Relaxed point defects in Ag2ZnIn2S5 (Cm)

Each is one defect in a periodic cell, named by the atoms that it adds and removes. Nearby atoms may have rearranged, and its site needn't be the most stable one. Unless it was free, the lattice is the bulk crystal's, which may come from another functional.

Na in place of one Zn atom (Ag10In10NaS25Zn4, charge +1), relaxed in HSE06:
50
Lattice="1.6132 -7.9686 -5.6218 -10.4861 -1.9921 0.0204 3.2264 3.9843 -11.2435" pbc="T T T"
S -6.056 -4.003 -15.326
Zn 2.229 -1.927 -14.545
S -2.082 -4.016 -14.228
In -4.422 -4.011 -13.461
S 1.799 0.049 -13.341
S 1.775 -3.762 -13.242
In -0.479 -3.907 -12.368
In -0.505 0.027 -12.412
S -4.866 -5.995 -12.068
S -4.828 -2.034 -12.049
Ag 3.196 -3.95 -11.162
Ag -7.263 -2.085 -11.178
S -0.835 2.023 -11.043
S -0.724 -5.958 -10.926
S -0.793 -1.937 -10.874
Ag -3.172 -5.891 -10.204
Ag -3.235 -1.969 -10.097
Ag -3.219 1.958 -10.141
S -7.274 -0.011 -9.873
S -7.621 -7.95 -9.723
S -7.658 -3.975 -9.663
Zn 0.661 -5.979 -8.982
Zn 0.613 -2.043 -8.912
Na 0.768 1.989 -8.909
S -3.694 -7.883 -8.683
S -3.706 -3.978 -8.596
S -3.596 0.013 -8.561
In -6.013 -7.955 -7.851
In -6.042 -3.975 -7.782
In -5.942 -0.003 -7.839
S 0.186 -4.042 -7.731
S 0.226 -0.218 -7.574
In -2.096 -7.968 -6.827
In -2.089 -3.979 -6.752
In -2.018 -0.052 -6.701
S -6.471 -5.991 -6.425
S -6.438 -1.968 -6.417
Ag -8.863 -9.907 -5.578
Ag 1.592 -4.026 -5.567
Ag -8.844 -2.021 -5.472
S -2.354 -5.985 -5.306
S -2.41 -2.031 -5.223
Ag -4.791 -6.053 -4.538
Ag -4.864 -1.999 -4.432
S -9.25 -4.032 -4.071
Zn -0.954 -1.981 -3.321
S -5.326 -4.056 -3.03
In -7.648 -4.019 -2.189
S -1.405 0.02 -2.136
S -8.057 -1.987 -0.85

Na in place of one Zn atom (Ag10In10NaS25Zn4, atomic moments summing to 0.8 μB), relaxed in HSE06:
50
Lattice="1.6132 -7.9686 -5.6218 -10.4861 -1.9921 0.0204 3.2264 3.9843 -11.2435" pbc="T T T"
S -6.064 -4.001 -15.328
Zn 2.242 -1.934 -14.546
S -2.099 -4.009 -14.224
In -4.452 -4.002 -13.474
S 1.781 0.047 -13.362
S 1.757 -3.781 -13.278
In -0.481 -3.921 -12.383
In -0.509 0.018 -12.422
S -4.845 -5.989 -12.072
S -4.818 -2.028 -12.042
Ag 3.211 -3.941 -11.222
Ag 3.217 -0.089 -11.238
S -0.831 2.014 -11.044
S -0.721 -5.967 -10.935
S -0.79 -1.949 -10.885
Ag -3.154 -5.87 -10.212
Ag -3.217 -1.971 -10.101
Ag -3.207 1.973 -10.136
S -7.284 -0.003 -9.876
S -7.634 -7.942 -9.735
S -7.664 -3.971 -9.664
Zn 0.675 -5.995 -8.987
Zn 0.628 -2.057 -8.918
Na 0.782 1.966 -8.912
S -3.706 -7.875 -8.687
S -3.716 -3.975 -8.587
S -3.602 0.014 -8.558
In -6.044 -7.949 -7.877
In -5.962 0.001 -7.856
S 0.167 -4.055 -7.755
In -6.068 -3.965 -7.797
S 0.211 -0.23 -7.594
In -2.104 -7.978 -6.839
In -2.091 -3.99 -6.758
In -2.019 -0.063 -6.71
S -6.459 -5.985 -6.431
S -6.419 -1.962 -6.418
Ag -8.865 -9.895 -5.619
Ag 1.594 -4.015 -5.619
Ag -8.831 -2.015 -5.513
S -2.352 -5.995 -5.313
S -2.418 -2.042 -5.228
Ag -4.779 -6.05 -4.551
Ag -4.861 -2.005 -4.419
S -9.254 -4.036 -4.068
Zn -0.941 -1.986 -3.33
S -5.345 -4.065 -3.023
In -7.685 -4.011 -2.195
S -1.424 0.009 -2.153
S -8.039 -1.972 -0.848

Na in place of one Zn atom (Ag10In10NaS25Zn4, charge -1), relaxed in HSE06:
50
Lattice="1.6132 -7.9686 -5.6218 -10.4861 -1.9921 0.0204 3.2264 3.9843 -11.2435" pbc="T T T"
S -6.067 -3.949 -15.317
Zn 2.266 -1.924 -14.53
S -2.105 -4.009 -14.201
In -4.48 -4.005 -13.476
S 1.764 0.051 -13.356
S 1.739 -3.78 -13.284
In -0.484 -3.917 -12.367
In -0.508 0.019 -12.401
S -4.809 -5.994 -12.056
S -4.799 -2.039 -12.02
Ag -7.235 -5.952 -11.255
Ag 3.226 -0.08 -11.257
S -0.826 2.013 -11.017
S -0.716 -5.967 -10.922
S -0.791 -1.948 -10.865
Ag -3.144 -5.877 -10.179
Ag -3.214 -1.972 -10.072
Ag -3.2 1.974 -10.108
S -7.306 0.014 -9.863
S -7.637 -7.951 -9.721
S -7.665 -4.012 -9.657
Zn 0.69 -5.999 -8.971
Zn 0.658 -2.064 -8.906
Na 0.802 1.961 -8.884
S -3.708 -7.883 -8.662
S -3.724 -3.979 -8.564
S -3.605 0.013 -8.534
In -6.062 -7.955 -7.87
In -5.998 -0.002 -7.888
S 0.146 -4.058 -7.753
In -6.1 -3.968 -7.804
S 0.201 -0.239 -7.586
In -2.103 -7.982 -6.816
In -2.098 -3.997 -6.743
In -2.023 -0.066 -6.696
S -6.434 -5.986 -6.413
S -6.385 -1.964 -6.404
Ag 1.613 -3.967 -5.657
Ag -8.859 -9.869 -5.643
Ag -8.794 -2.001 -5.545
S -2.355 -5.999 -5.294
S -2.412 -2.046 -5.213
Ag -4.778 -6.043 -4.515
Ag -4.844 -2.008 -4.404
S -9.254 -4.013 -4.043
Zn -0.928 -1.984 -3.307
S -5.352 -4.059 -2.993
In -7.707 -4.017 -2.169
S -1.443 0.012 -2.153
S -8.016 -1.967 -0.826
